Relaxed structures: amorphous SiO2/HfO2 with an oxide layer of 75% Nb and 25% P

Each slab has the added oxide between SiO2 below and HfO2 above. Learned potentials melted, quenched and relaxed it. DFT then relaxed only its middle, for up to 12 steps.

A slab (Hf24Nb6O116P2Si24), relaxed in r2SCAN:
172
Lattice="10.5 0 0 0 10.5 0 0 0 30" pbc="T T F"
O 4.412 6.795 5.315
O 7.144 5.593 5.416
O 6.762 8.245 5.454
O 9.366 8.758 5.463
O 7.743 0.365 5.649
O 1.712 7.989 5.645
Si 6.051 6.814 5.83
O 9.973 4.476 5.897
O 1.966 5.513 5.851
Si 2.872 6.86 6.035
Si 7.913 9.271 6.043
O 7.751 3.126 6.194
Si 8.308 4.665 6.22
O 5.55 1.588 6.324
Si 0.274 8.526 6.283
Si 7.18 1.645 6.524
Si 0.908 4.649 6.756
O 0.64 10.018 6.774
O 3.124 0.401 6.875
O 1.903 3.441 7.279
Si 4.538 0.977 7.442
O 5.881 6.712 7.441
O 10.245 7.582 7.482
O 8.402 5.485 7.617
O 3.268 7.054 7.613
Si 1.796 0.036 7.745
O 7.734 9.245 7.692
O 4.245 4.676 7.817
O 7.498 1.3 8.102
O 0.429 5.288 8.189
Si 4.544 6.226 8.2
Si 3.195 3.532 8.291
Si 9.655 6.299 8.267
O 5.365 10.351 8.293
O 4.045 2.17 8.4
O 1.057 1.199 8.639
Si 6.973 10.341 8.65
O 2.264 9.379 8.79
O 2.645 4.288 9.665
O 4.449 6.286 9.792
O 9.139 6.523 9.788
O 9.919 2.875 9.915
O 7.587 4.196 9.889
Si 0.296 1.523 9.999
O 1.968 7.02 10.218
O 7.256 10.19 10.216
O 9.743 0.333 10.34
Si 2.335 8.645 10.276
Si 3.005 5.733 10.371
Si 8.153 5.558 10.66
Si 8.615 3.269 10.794
O 3.738 8.676 11.067
Si 8.378 0.336 11.197
O 1.372 1.667 11.207
O 6.978 6.467 11.246
O 1.391 9.566 11.28
O 8.035 1.921 11.5
O 8.962 4.591 11.748
O 3.284 5.349 11.896
Si 1.787 0.41 12.13
O 5.947 8.817 12.197
O 3.392 0.408 12.479
Si 6.495 7.342 12.499
O 8.539 9.976 12.543
Nb 4.209 9.267 12.921
Si 4.287 5.242 13.136
O 5.343 3.996 13.168
O 5.175 6.645 13.191
O 7.806 7.542 13.457
O 1.018 0.605 13.553
O 2.385 8.562 13.645
O 10.289 8.453 13.747
Si 8.671 8.903 13.751
O 3.239 5.11 14.361
O 5.119 9.839 14.432
P 1.148 8.298 14.515
Nb 6.178 3.474 14.873
O 7.895 2.932 15.035
O 8.092 9.514 15.133
Si 1.307 0.598 15.157
O 1.243 6.967 15.164
O 2.753 1.028 15.59
O 5.931 5.165 15.583
O 1.09 9.452 15.593
O 5.144 2.339 15.849
Nb 2.033 5.093 15.835
O 4.705 7.826 15.881
O 0.006 1.129 15.973
O 0.136 4.807 16.095
Hf 6.224 9.117 16.076
O 2.443 3.446 16.444
O 9.547 7.986 16.648
Hf 9.174 2.635 16.889
Nb 5.088 6.327 16.932
O 3.181 5.964 16.99
O 6.886 7.392 17.008
Hf 9.428 6.09 17.142
Hf 9.679 9.852 17.119
O 8.217 0.878 17.151
Hf 3.602 1.989 17.195
O 8.278 4.423 17.265
O 5.975 9.721 17.95
O 5.702 4.715 18.09
O 2.857 0.367 18.152
O 10.446 2.542 18.397
O 5.247 1.895 18.527
O 0.036 6.131 18.669
O 4.978 7.065 18.733
O 8.329 9.456 18.732
O 0.421 9.772 18.7
O 7.902 2.636 18.869
Hf 7.011 0.783 18.993
O 2.936 3.199 19.013
O 7.936 6.221 19
Nb 7.189 4.399 19.137
Hf 6.907 7.989 19.146
O 2.621 5.744 19.54
Nb 2.273 10.27 19.776
P 2.479 4.307 20.012
Hf 9.79 2.533 20.249
O 3.103 8.61 20.164
O 8.697 0.832 20.378
Hf 4.628 2.429 20.441
O 8.914 4.37 20.445
Hf 9.673 6.343 20.43
Hf 9.73 9.549 20.412
Hf 4.038 6.955 20.516
O 1.064 4.066 20.624
O 8.46 7.941 20.64
O 3.322 0.94 20.713
O 6.148 4.065 20.69
O 0.752 0.687 20.786
O 6.093 1.016 20.789
O 5.873 7.784 20.858
O 0.529 7.882 20.864
O 3.526 4.163 21.116
O 4.816 2.586 22.504
O 10.07 2.585 22.48
O 4.815 6.086 22.503
O 10.069 6.084 22.48
O 4.815 9.585 22.504
O 10.068 9.584 22.48
O 2.098 2.578 22.689
O 7.343 2.588 22.688
O 2.097 6.08 22.687
O 7.342 6.085 22.689
O 2.098 9.581 22.69
O 7.34 9.586 22.69
Hf 0.983 0.83 22.968
Hf 6.228 0.836 22.985
Hf 0.983 4.33 22.965
Hf 6.228 4.335 22.986
Hf 0.983 7.831 22.965
Hf 6.228 7.834 22.986
Hf 3.563 2.579 24.087
Hf 8.82 2.585 24.068
Hf 3.562 6.08 24.085
Hf 8.82 6.083 24.068
Hf 3.563 9.579 24.087
Hf 8.819 9.584 24.068
O 10.111 0.834 24.436
O 10.114 4.331 24.436
O 10.112 7.835 24.435
O 2.415 0.829 24.508
O 4.858 0.833 24.46
O 7.672 0.837 24.503
O 2.415 4.33 24.503
O 4.859 4.333 24.462
O 7.674 4.336 24.504
O 2.415 7.829 24.504
O 4.859 7.831 24.46
O 7.673 7.834 24.502

A slab (Hf24Nb6O116P2Si24), relaxed in r2SCAN:
172
Lattice="10.5 0 0 0 10.5 0 0 0 30" pbc="T T F"
O 4.008 6.889 5.292
O 0.987 2.714 5.429
O 1.86 5.415 5.418
O 1.375 8.033 5.475
O 0.278 0.039 5.622
O 5.607 4.732 5.662
O 6.736 7.254 5.676
O 9.162 8.438 5.829
Si 2.464 6.873 5.888
O 5.872 1.86 6.013
Si 5.41 6.345 5.986
Si 0.933 4.253 6.051
Si 0.179 8.973 6.128
O 9.908 4.815 6.157
Si 1.073 1.298 6.281
O 6.916 9.828 6.275
O 2.594 0.757 6.502
Si 6.163 3.413 6.479
O 7.766 3.491 6.497
Si 7.649 8.38 6.467
Si 6.219 0.589 7.01
Si 8.824 4.387 7.297
O 2.664 7.051 7.508
O 1.383 4.031 7.58
O 5.21 6.527 7.584
O 4.829 0.07 7.705
O 0.377 8.959 7.727
O 0.527 1.597 7.811
Si 3.307 0.58 7.957
O 5.564 3.476 7.98
O 8.032 5.595 7.977
O 7.292 1.156 8.122
O 7.77 8.082 8.077
Si 3.836 6.4 8.435
O 9.531 3.603 8.537
O 3.392 2.081 8.58
Si 0.557 3.048 8.559
O 3.46 4.846 8.558
Si 4.21 3.451 8.843
O 2.446 10.055 8.919
Si 8.113 6.812 9.04
Si 1.147 9.126 9.147
Si 7.137 0.918 9.721
O 4.237 7.226 9.718
O 9.501 7.146 9.876
O 1.86 7.923 9.99
O 6.221 10.099 10.001
O 0.993 3.047 10.092
O 7.152 6.298 10.213
O 6.442 2.239 10.336
O 0.003 9.499 10.263
O 4.163 3.537 10.49
O 8.513 0.755 10.561
Si 3.273 7.915 10.812
Si 9.912 8.199 11.063
O 3.978 9.366 11.21
Si 5.603 9.354 11.297
O 5.955 7.844 11.622
Si 0.842 2.841 11.686
O 8.446 8.539 11.817
Si 6.431 2.829 11.85
O 6.439 4.445 11.88
Si 3.761 3.201 12.027
O 3.249 6.943 12.047
Si 8.879 1.23 12.07
O 10.422 1.602 12.093
Nb 6.901 6.241 12.109
O 2.323 2.479 12.18
O 0.418 7.711 12.218
O 0.029 4.128 12.316
O 7.817 2.347 12.532
O 6.5 10.067 12.527
O 5.05 2.35 12.555
O 8.725 5.818 12.702
O 3.545 4.503 12.957
P 7.814 9.355 13.047
O 8.804 0.033 13.2
P 9.748 4.896 13.459
O 5.632 6.339 13.55
Nb 3.749 6.162 13.779
Si 0.764 7.399 13.797
O 0.363 5.803 14.017
O 7.594 8.482 14.206
O 2.29 7.421 14.279
O 9.101 4.088 14.509
O 10.248 8.283 14.634
O 4.362 1.963 15.524
O 3.866 5.568 15.526
O 7.463 2.451 16.012
O 8.203 6.393 16.122
Nb 9.108 8.096 16.183
O 8.993 9.981 16.478
Hf 8.041 4.417 16.699
Nb 5.551 2.064 16.76
O 6.44 0.39 17.136
O 5.918 3.987 17.122
O 10.407 7.536 17.235
Hf 8.528 1.264 17.27
O 9.572 3.222 17.3
O 2.167 3.84 17.445
Nb 3.423 5.13 17.365
O 2.414 6.491 17.862
O 7.773 4.847 18.64
O 4.787 2.067 18.718
O 7.54 8.958 18.755
O 9.931 1.31 18.858
O 7.376 1.943 18.883
Hf 0.654 3.328 18.892
O 4.577 5.115 18.931
O 4.728 8.996 18.931
O 1.922 1.581 19.013
O 0.013 5.301 19.047
O 2.026 9.019 19.024
Hf 6.165 10.289 19.139
Hf 0.779 7.246 19.158
O 10.132 8.973 19.326
Hf 6.171 3.691 19.357
Nb 0.943 10.491 19.64
O 2.345 3.745 20.234
Hf 3.481 1.868 20.439
Hf 8.844 5.303 20.447
O 2.287 6.967 20.492
Hf 8.505 8.612 20.499
Hf 3.591 8.751 20.47
Hf 8.649 1.762 20.594
O 7.641 6.837 20.561
O 7.571 0.021 20.743
O 10.132 3.332 20.736
Hf 3.516 5.42 20.667
O 7.565 3.591 20.841
O 4.848 0.206 20.872
O 10.127 7.029 20.934
O 2.332 0.085 20.952
O 4.844 3.526 20.977
O 10.196 0.264 21.083
O 4.734 7.071 21.056
O 3.718 1.809 22.649
O 8.969 1.812 22.638
O 3.718 5.308 22.65
O 8.972 5.314 22.635
O 8.968 8.823 22.635
O 3.714 8.816 22.65
O 1 1.813 22.841
O 6.246 1.81 22.843
O 1 5.31 22.837
O 6.246 5.313 22.836
O 0.997 8.815 22.843
O 6.244 8.813 22.837
Hf 5.13 0.062 23.133
Hf 10.384 0.065 23.123
Hf 5.133 3.561 23.13
Hf 10.385 3.561 23.12
Hf 5.132 7.062 23.13
Hf 10.387 7.062 23.119
Hf 2.47 1.81 24.235
Hf 7.723 1.811 24.226
Hf 2.469 5.308 24.233
Hf 7.722 5.313 24.22
Hf 2.468 8.812 24.236
Hf 7.721 8.813 24.222
O 3.765 0.061 24.611
O 9.017 0.065 24.599
O 3.766 3.557 24.606
O 9.017 3.564 24.591
O 3.767 7.06 24.606
O 6.578 7.064 24.65
O 9.019 7.065 24.588
O 1.322 0.063 24.657
O 6.576 0.06 24.655
O 1.322 3.562 24.657
O 6.577 3.566 24.651
O 1.324 7.059 24.651

A slab (Hf24Nb6O116P2Si24), relaxed in r2SCAN:
172
Lattice="10.5 0 0 0 10.5 0 0 0 30" pbc="T T F"
O 7.545 0.778 5.34
O 10.329 0.141 5.456
O 1.851 8.677 5.567
O 4.796 1.503 5.684
O 2.276 0.732 5.833
O 2.401 5.958 5.785
O 6.737 3.185 5.852
Si 8.825 0.057 6.068
Si 6.364 1.635 6.097
O 4.416 7.71 6.069
O 8.548 8.969 6.063
Si 2.773 7.508 6.221
Si 1.202 10.078 6.161
O 2.776 3.269 6.344
O 6.147 5.694 6.263
Si 3.366 1.736 6.45
O 0.393 4.509 6.8
Si 2.027 4.667 6.753
Si 6.69 4.343 6.964
O 9.346 6.672 7.004
Si 5.548 6.995 7.025
Si 8.456 7.984 7.329
O 8.212 4.478 7.507
O 6.854 7.806 7.537
O 8.913 0.657 7.6
Si 9.656 5.201 7.615
O 6.475 1.238 7.679
O 2.497 7.604 7.82
O 0.888 9.844 7.751
O 3.584 1.217 7.966
O 5.593 3.934 8.106
O 2.55 5.073 8.241
O 4.798 6.534 8.385
O 9.142 8.653 8.633
Si 7.773 1.135 8.662
Si 3.217 6.475 8.731
Si 0.05 9.358 9.054
O 10.115 5.268 9.163
O 8.227 2.548 9.277
Si 3.728 1.067 9.581
Si 5.291 3.615 9.68
O 7.563 0.14 9.908
O 10.448 0.315 9.87
O 4.983 2.044 9.956
O 0.655 8.379 10.204
O 4.228 10.106 10.153
O 2.311 1.419 10.327
O 3.973 4.28 10.275
O 2.844 6.569 10.268
O 6.572 4.12 10.533
Si 7.912 3.24 10.706
Si 10.4 5.009 10.726
Si 0.905 0.964 11.039
O 1.416 4.44 11
Si 2.879 5.127 11.059
O 9.161 4.093 11.206
Si 7.567 0.417 11.513
O 10.311 6.36 11.551
Si 0.544 7.773 11.732
Si 4.721 9.761 11.676
O 7.605 2.04 11.755
O 0.165 2.069 12.008
O 6.257 10.136 12.01
O 4.518 8.206 12.088
O 1.071 10.255 12.115
O 8.857 10.451 12.343
O 1.984 7.707 12.427
O 3.522 5.606 12.47
O 3.819 0.251 12.608
Si 3.447 7.223 12.809
O 10.135 8.389 12.95
Si 10.254 9.982 13.06
Nb 9.687 2.344 13.746
O 9.415 4.107 13.979
P 3.884 0.586 14.145
O 1.382 5.026 14.301
O 10.422 0.359 14.398
O 5.215 1.271 14.398
O 8.029 1.712 14.388
O 3.607 7.132 14.415
O 2.657 1.404 14.464
O 3.823 9.752 14.88
Nb 2.872 5.407 15.316
O 0.24 2.621 15.363
O 4.125 4.089 15.536
O 6.002 7.455 15.688
Nb 6.801 1.195 15.774
Hf 10.432 4.68 15.765
Hf 1.333 1.047 16.149
O 0.332 6.629 16.091
Hf 4.311 8.232 16.142
O 6.149 9.98 16.224
O 8.394 5.249 16.269
O 1.505 9.488 16.267
O 9.056 8.654 16.356
O 5.962 2.583 16.622
O 1.829 4.549 16.704
O 3.096 6.721 16.808
Nb 0.296 8.265 16.953
Hf 7.179 8.401 16.981
O 8.078 1.085 17.105
O 2.971 1.925 17.099
Nb 4.299 3.162 17.345
O 5.948 5.105 17.327
P 7.484 5.224 17.474
O 0.232 1.279 17.733
O 5.128 8.062 18.064
O 7.524 6.618 18.248
O 7.896 4.055 18.348
O 0.269 4.322 18.456
O 3.78 4.625 18.499
O 10.397 9.417 18.532
Hf 1.912 5.526 18.621
O 0.968 7.313 18.619
Hf 9.15 0.504 18.684
O 7.613 9.428 18.698
O 3.667 10.117 18.724
O 4.926 2.328 19.045
Hf 5.191 6.063 19.105
O 3.401 6.931 19.681
Hf 3.707 1.158 20.025
O 9.036 2.044 19.965
Nb 4.105 8.738 19.962
O 1.942 1.964 20.145
Hf 0.415 3.297 20.144
Hf 7.62 3.51 20.249
Hf 0.36 8.491 20.237
Hf 7.716 8.265 20.321
O 9.328 7.243 20.397
O 5.783 7.573 20.413
O 1.766 4.802 20.524
O 5.989 4.792 20.462
O 9.152 4.526 20.741
O 2.26 9.483 20.668
O 9.205 9.842 20.675
O 5.254 10.199 20.695
O 0.392 3.437 22.317
O 3.893 3.437 22.314
O 7.396 3.439 22.312
O 0.385 8.688 22.309
O 3.894 8.687 22.309
O 7.404 8.689 22.309
O 0.392 0.716 22.504
O 3.894 0.712 22.505
O 7.395 0.715 22.501
O 0.391 5.963 22.505
O 3.892 5.962 22.506
O 7.393 5.965 22.501
Hf 2.14 4.848 22.799
Hf 5.643 4.849 22.796
Hf 9.141 4.846 22.797
Hf 2.141 10.101 22.793
Hf 5.646 10.1 22.791
Hf 9.143 10.096 22.794
Hf 0.392 2.181 23.899
Hf 3.894 2.184 23.896
Hf 7.395 2.182 23.894
Hf 0.39 7.435 23.893
Hf 3.893 7.434 23.893
Hf 7.395 7.434 23.892
O 2.143 1.036 24.32
O 5.644 1.035 24.319
O 9.143 1.031 24.322
O 2.143 3.477 24.272
O 5.645 3.476 24.267
O 9.139 3.474 24.27
O 2.141 6.288 24.321
O 5.643 6.287 24.319
O 9.14 6.283 24.321
O 2.139 8.728 24.261
O 5.646 8.727 24.261
O 9.144 8.726 24.272

A slab (Hf24Nb6O116P2Si24), relaxed in r2SCAN:
172
Lattice="10.5 0 0 0 10.5 0 0 0 30" pbc="T T F"
O 3.939 5.173 5.408
O 6.318 6.711 5.385
O 1.421 1.264 5.639
O 8.316 8.392 5.563
O 9.181 1.003 5.705
O 1.202 4.577 5.703
O 3.978 0.631 5.839
O 0.269 9.429 5.839
O 8.992 4.563 5.901
O 10.44 6.802 5.911
O 5.67 9.144 5.871
O 6.534 1.057 6.064
Si 5.37 5.598 6.076
Si 6.825 8.054 6.146
Si 0.126 0.5 6.222
O 6.305 4.277 6.233
Si 2.709 4.539 6.295
Si 9.786 8.22 6.27
Si 10.389 5.257 6.384
Si 5.329 0.082 6.514
Si 2.78 1.459 6.508
O 3.137 3.019 6.593
Si 7.97 1.132 6.786
Si 7.769 4.099 6.891
O 8.038 2.604 7.421
O 4.993 6.322 7.477
O 2.613 5.385 7.68
O 0.086 0.824 7.835
O 7.034 8.044 7.775
O 9.595 8.329 7.885
O 8.042 10.459 7.898
O 2.591 0.856 8.009
O 10.423 5.112 8.018
O 5.168 0.045 8.137
O 7.86 4.992 8.241
Si 3.793 6.082 8.52
Si 8.206 8.943 8.464
Si 1.27 0.757 8.936
Si 9.235 4.966 9.11
O 3.564 7.483 9.28
Si 4.725 0.718 9.564
O 3.887 2.152 9.571
O 4.148 4.902 9.621
O 1.207 9.859 9.752
O 0.993 1.837 10.039
O 9.873 3.822 10.029
O 9.137 6.288 10.05
O 8.18 8.776 10.057
O 3.971 9.968 10.273
Si 3.745 3.551 10.435
O 5.991 1.1 10.498
Si 3.788 8.396 10.614
Si 0.639 3.167 10.836
Si 8.982 7.639 10.911
O 2.17 3.796 10.96
Si 1.148 9.224 11.238
O 10.374 8.28 11.37
O 4.982 7.846 11.55
O 2.433 8.296 11.487
O 4.895 3.306 11.575
Si 6.026 2.118 11.778
O 7.565 2.628 11.799
O 10.353 2.882 12.222
O 8.204 7.302 12.273
O 1.149 10.402 12.383
Si 8.804 3.132 12.72
O 8.622 4.748 12.764
O 6.133 5.868 12.835
Si 5.202 7.205 13.029
Si 7.715 6.01 13.085
O 5.634 1.371 13.155
O 3.77 6.729 13.646
O 3.172 0.386 13.777
P 1.657 0.168 13.851
O 5.903 8.185 14.092
O 8.686 2.473 14.168
O 0.918 1.375 14.365
O 8.899 9.178 14.624
O 7.939 6.349 14.693
O 1.359 9.403 14.68
Nb 4.808 0.975 14.848
O 1.118 6.419 15.217
Nb 2.975 6.427 15.332
O 6.225 0.038 15.548
Hf 7.213 8.829 15.515
O 4.87 2.612 15.579
Hf 9.92 2.222 15.664
O 6.095 5.018 15.862
O 0.365 3.895 15.982
O 3.423 4.818 15.95
Hf 10.289 9.178 15.997
P 7.373 5.766 16.056
O 3.657 0.377 16.47
O 8.534 4.925 16.616
O 10.428 0.54 16.654
Nb 0.157 5.578 16.737
O 3.408 7.615 16.675
O 7.19 7.088 16.841
O 9.849 7.362 16.778
O 8.393 9.442 17.145
O 8.574 2.223 17.161
Hf 4.755 3.812 17.211
O 1.547 5.653 17.915
O 3.136 2.652 17.953
Nb 3.721 0.861 18.232
O 5.421 1.744 18.165
O 6.493 4.054 18.329
O 5.267 8.891 18.276
O 4.577 5.844 18.383
O 0.074 9.241 18.358
Hf 9.222 0.571 18.451
O 0.061 2.481 18.556
O 9.671 5.649 18.642
Nb 3.821 7.652 18.608
Hf 8.918 7.847 18.647
O 2.874 9.477 18.681
Hf 8.651 3.7 18.766
O 8.1 9.617 19.532
O 8.038 1.848 19.555
O 7.297 7.193 19.639
O 2.252 7.382 19.804
O 2.341 0.954 19.856
Hf 6.064 5.544 19.913
Hf 0.859 5.739 19.91
Hf 1.244 9.371 19.939
Hf 6.182 2.402 19.983
Nb 1.197 2.494 20.031
Hf 6.259 9.119 19.988
O 2.113 4.068 20.115
O 5.195 0.459 20.34
O 10.356 0.491 20.336
O 10.227 7.589 20.334
O 7.53 4.199 20.393
O 4.88 7.506 20.411
O 4.883 3.929 20.473
O 10.145 3.982 20.461
O 0.855 2.248 22.065
O 6.106 2.249 22.067
O 0.856 5.758 22.063
O 6.106 5.754 22.067
O 0.857 9.255 22.064
O 6.106 9.255 22.067
O 3.578 2.258 22.261
O 8.828 2.259 22.261
O 3.579 5.758 22.262
O 8.827 5.758 22.259
O 3.578 9.257 22.26
O 8.83 9.256 22.26
Hf 9.944 0.508 22.548
Hf 9.942 4.01 22.55
Hf 9.944 7.508 22.548
Hf 4.694 0.508 22.55
Hf 4.693 4.008 22.553
Hf 4.694 7.509 22.55
Hf 2.108 2.255 23.649
Hf 2.107 5.757 23.649
Hf 2.108 9.256 23.649
Hf 7.358 2.255 23.651
Hf 7.359 5.757 23.651
Hf 7.36 9.256 23.651
O 0.815 0.507 24.021
O 6.066 0.508 24.023
O 0.815 4.009 24.019
O 6.065 4.007 24.025
O 0.815 7.509 24.021
O 6.065 7.511 24.023
O 3.255 0.507 24.074
O 8.507 0.507 24.073
O 3.256 4.007 24.077
O 8.506 4.009 24.077
O 3.256 7.507 24.075
O 8.507 7.505 24.075

A slab (Hf24Nb6O116P2Si24), relaxed in r2SCAN:
172
Lattice="10.5 0 0 0 10.5 0 0 0 30" pbc="T T F"
O 1.486 5.811 5.163
O 2.027 2.975 5.419
O 1.448 0.438 5.456
O 0.643 8.482 5.519
O 9.312 0.175 5.837
O 3.98 1.221 5.834
O 10.128 4.132 5.916
Si 1.259 4.335 5.876
O 6.756 0.891 6
Si 1.515 7.2 6.072
O 5.111 9.277 6.08
Si 0.287 9.986 6.079
Si 2.407 1.551 6.152
O 3.102 7.544 6.285
Si 5.26 0.381 6.405
Si 8.188 0.898 6.812
Si 4.492 8.036 6.964
O 8.543 2.497 7.138
O 7.865 5.227 7.092
Si 9.067 4.085 7.171
O 5.612 6.841 7.159
O 1.867 4.511 7.379
O 0.76 6.857 7.478
O 0.387 9.993 7.702
O 2.063 1.444 7.783
O 5.217 0.581 8.005
Si 6.961 6.324 7.958
O 8.077 10.421 8.157
Si 0.943 5.465 8.299
O 10.018 4.666 8.422
O 7.754 7.709 8.391
O 4.125 8.691 8.42
Si 0.948 0.635 8.703
Si 7.734 9.16 9.139
Si 4.861 9.972 9.113
O 10.251 1.631 9.256
O 6.768 5.5 9.384
O 1.602 5.859 9.697
O 6.248 9.415 9.714
O 8.302 3.325 9.882
O 1.434 10.462 10.045
O 3.977 10.478 10.322
O 8.686 9.032 10.449
Si 9.287 2.15 10.464
Si 7.573 4.633 10.515
O 2.477 8.237 10.787
Si 2.619 9.833 10.897
O 8.125 1.143 10.995
Si 1.77 6.803 10.995
O 8.859 5.348 11.174
O 6.533 4.247 11.708
O 0.316 7.03 11.653
O 10.199 2.438 11.809
O 2.811 5.99 11.898
Si 8.396 8.956 12.059
Si 9.462 6.356 12.257
O 2.59 10.415 12.38
Si 7.418 0.991 12.453
O 4.058 3.708 12.509
O 8.247 7.404 12.485
O 7.134 9.895 12.503
O 6.062 1.866 12.672
Si 5.645 3.433 12.793
O 9.679 9.434 12.919
Si 3.249 5.012 13.065
Si 10.06 1.981 13.403
O 8.508 1.481 13.561
O 9.936 5.679 13.637
O 0.594 0.851 13.934
O 1.935 4.631 13.908
O 4.308 5.849 13.995
Nb 2.644 0.14 14.222
O 10.277 3.25 14.372
O 5.844 3.937 14.351
Si 0.418 4.709 14.467
O 4.382 10.027 14.538
Nb 10.295 9.425 14.752
O 1.672 9.15 14.876
O 2.936 1.763 15.078
P 5.199 5.179 15.142
O 7.239 9.303 15.24
O 9.674 7.889 15.555
O 6.215 6.058 15.704
O 0.58 5.265 16.012
Nb 5.722 9.904 15.992
O 4.109 4.644 16.122
O 9.638 10.36 16.188
O 5.163 1.193 16.531
O 4.745 8.425 16.724
O 8.627 4.057 16.752
Nb 3.36 1.61 17.012
Hf 8.507 8.877 17.04
O 2.49 0.076 17.231
O 2.2 3.117 17.34
Hf 2.43 5.144 17.255
Nb 9.501 5.337 17.442
O 2.79 7.14 17.408
O 6.855 9.957 17.613
O 8.284 6.894 17.771
P 4.043 7.819 17.952
O 0.642 4.885 18.573
O 4.93 6.861 18.705
O 9.001 9.223 18.942
O 3.247 4.783 19.047
O 3.777 8.958 18.982
O 3.477 1.664 19.088
O 1.017 8.664 19.172
O 0.9 1.475 19.259
O 6.118 1.597 19.283
O 8.598 1.621 19.317
O 6.193 4.917 19.263
O 8.673 4.928 19.257
Hf 1.975 3.181 19.53
Hf 2.022 10.253 19.492
Nb 7.152 6.567 19.61
Hf 7.321 10.423 19.619
Hf 7.267 3.211 19.74
O 6.631 8.403 19.671
Hf 10.138 8.598 20.625
Hf 4.517 5.085 20.696
Hf 4.705 1.521 20.781
Hf 9.967 1.51 20.773
Hf 10.043 5.145 20.825
Hf 4.809 8.399 20.832
O 0.546 3.382 20.918
O 0.494 6.779 20.948
O 8.474 6.777 21.006
O 5.8 10.288 21.015
O 5.758 3.303 21.09
O 5.919 6.585 21.132
O 0.632 10.304 21.073
O 3.3 10.28 21.139
O 3.236 3.27 21.17
O 3.455 6.817 21.209
O 8.588 10.314 21.237
O 8.526 3.299 21.275
O 4.436 1.54 22.873
O 9.683 1.549 22.861
O 4.44 5.042 22.87
O 9.685 5.046 22.864
O 4.441 8.534 22.876
O 9.688 8.543 22.865
O 1.91 1.535 23.057
O 7.156 1.55 23.065
O 1.91 5.034 23.059
O 7.158 5.051 23.07
O 1.914 8.533 23.064
O 7.158 8.546 23.068
Hf 8.272 3.299 23.349
Hf 8.271 10.298 23.348
Hf 3.026 3.286 23.35
Hf 3.028 6.782 23.354
Hf 8.274 6.798 23.354
Hf 3.026 10.285 23.355
Hf 0.436 1.537 24.445
Hf 0.438 5.035 24.448
Hf 0.438 8.535 24.449
Hf 5.688 1.544 24.458
Hf 5.687 5.045 24.46
Hf 5.689 8.542 24.463
O 4.393 3.294 24.827
O 9.644 3.294 24.821
O 4.39 6.786 24.836
O 9.642 6.793 24.827
O 4.39 10.291 24.834
O 9.641 10.298 24.819
O 1.585 3.283 24.872
O 6.836 3.296 24.88
O 1.583 6.782 24.873
O 6.836 6.798 24.886
O 1.581 10.284 24.872
O 6.833 10.296 24.878
